Relaxed surfaces of Ba4V2TeO8 (R-3m)

Miller indices refer to the conventional cell with roughly a = 5.8 Å, c = 62.7 Å. A slab's termination, or an adsorbate's site, needn't be the most stable one. Unless it was free, the lattice is the bulk crystal's, which may come from another functional.

A (0001) slab (8 Ba, 16 O, 2 Te and 4 V atoms), relaxed in r2SCAN with the first 17 atoms held:
30
Lattice="5.7918 0 0 -2.8959 5.0159 0 0 0 34.818" pbc="T T F"
O 1.406 0.812 12.647
O 4.386 0.812 12.647
O 2.896 3.393 12.647
Ba 0 3.344 13.17
Ba 2.896 1.672 14.882
O 0 1.623 15.406
O -1.49 4.204 15.406
O 1.49 4.204 15.406
V 0 0 15.955
O 2.896 1.672 17.541
O 0 0 17.648
Ba 0 3.344 17.632
V 2.896 1.672 19.251
O 2.896 0.06 19.834
O 1.5 2.478 19.834
O 4.292 2.478 19.834
Ba 0 0 20.153
Ba 0 0 7.903
O -1.388 2.543 8.315
O 1.388 2.543 8.315
O 0 4.947 8.315
V 0 3.344 8.903
O 0 0 10.372
Ba 2.896 1.672 10.435
O 0 3.344 10.611
V 0 0 12.086
Ba 0 3.344 22.957
Te 0 0 23.47
Te 0 3.344 26.579
Ba 0 0 26.788

A (0001) slab (8 Ba, 16 O, 2 Te and 4 V atoms), relaxed in r2SCAN with the first 16 atoms held:
30
Lattice="5.7918 0 0 -2.8959 5.0159 0 0 0 34.6005" pbc="T T F"
O 0 0 13.679
Ba 2.896 1.672 13.694
O 0 3.344 13.785
V 0 0 15.372
O 1.406 0.812 15.921
O 4.386 0.812 15.921
O 2.896 3.393 15.921
Ba 0 3.344 16.444
Ba 2.896 1.672 18.156
O 0 1.623 18.68
O -1.49 4.204 18.68
O 1.49 4.204 18.68
V 0 0 19.229
O 2.896 1.672 20.815
O 0 0 20.921
Ba 0 3.344 20.906
Te 0 0 7.887
Ba 2.896 1.672 8.851
Ba 0 0 11.166
O -1.397 2.537 11.491
O 1.397 2.537 11.491
O 0 4.957 11.491
V 0 3.344 12.075
V 2.896 1.672 22.526
O 2.896 0.059 23.11
O 1.499 2.478 23.11
O 4.293 2.478 23.11
Ba 0 0 23.435
Ba 0 3.344 25.749
Te 0 0 26.713
